Relaxed point defects in Mg3Bi4Te9 (C2/m)

Each is one defect in a periodic cell, named by the atoms that it adds and removes. Nearby atoms may have rearranged, and its site needn't be the most stable one. Unless it was free, the lattice is the bulk crystal's, which may come from another functional.

One Mg vacancy (Bi20Mg14Te45), relaxed in r2SCAN+rVV10:
79
Lattice="7.1206 -10.8472 0.0139 7.1206 10.8472 0.0139 -17.423 0 16.4294" pbc="T T T"
Te 7.117 -8.674 0.013
Te 7.117 -4.343 0.013
Te 7.117 0.004 0.013
Te 7.117 4.344 0.013
Te 7.117 8.691 0.013
Mg 1.921 -4.321 0.922
Mg 9.041 -2.179 0.936
Mg 1.918 0.024 0.913
Mg 9.048 2.172 0.924
Mg 1.92 4.321 0.913
Te 3.827 -6.504 1.691
Te 3.841 -2.154 1.672
Te 10.948 0.004 1.705
Te 3.843 2.173 1.689
Te 3.841 6.501 1.672
Bi 5.861 -4.342 2.874
Bi -1.259 -2.16 2.859
Bi 5.863 -0.004 2.868
Bi -1.34 2.173 2.918
Bi 5.863 4.349 2.867
Te 0.75 -4.328 3.598
Te 7.87 -2.173 3.613
Te 0.739 0.015 3.599
Te 7.884 2.174 3.607
Te 0.74 4.333 3.599
Te 4.463 -4.297 5.61
Te -2.657 -2.202 5.596
Te 4.422 0.005 5.619
Te 4.422 4.342 5.619
Te -2.46 2.174 5.796
Bi 2.546 -6.547 6.143
Bi -4.575 0.047 6.128
Bi 2.351 2.173 6.217
Bi 2.264 -2.082 6.272
Bi 2.266 6.431 6.27
Te 0.369 -4.354 7.547
Te 0.369 8.701 7.547
Te 0.388 -8.675 7.552
Te 0.355 -0.009 7.555
Te 0.356 4.358 7.555
Mg -1.595 -10.797 8.227
Mg -1.595 -6.552 8.227
Mg -1.594 -2.207 8.227
Mg -1.595 6.561 8.228
Te -3.577 -8.675 8.902
Te -3.558 -4.355 8.907
Te -3.546 -0.01 8.899
Te -3.545 4.358 8.9
Te -3.558 8.701 8.908
Bi -5.454 -2.083 10.184
Bi -5.541 2.173 10.237
Bi -5.455 6.43 10.184
Bi -5.734 -6.547 10.311
Bi 1.384 0.047 10.326
Te -0.73 2.175 10.66
Te -7.651 -4.298 10.846
Te -7.611 0.005 10.836
Te -7.612 4.342 10.835
Te -0.532 -2.202 10.859
Te -11.059 -2.172 12.843
Te -11.073 2.174 12.848
Te -3.938 -4.328 12.857
Te -3.93 0.014 12.856
Te -3.93 4.332 12.857
Bi -1.849 2.172 13.536
Bi -9.051 -4.342 13.582
Bi -1.93 -2.16 13.596
Bi -9.051 -0.004 13.588
Bi -9.051 4.349 13.588
Te -14.137 0.004 14.749
Te -7.017 -6.504 14.763
Te -7.03 -2.154 14.783
Te -7.032 2.174 14.766
Te -7.03 6.501 14.783
Mg -5.108 -4.322 15.533
Mg -12.229 -2.18 15.52
Mg -5.107 0.024 15.542
Mg -12.236 2.174 15.532
Mg -5.107 4.323 15.542
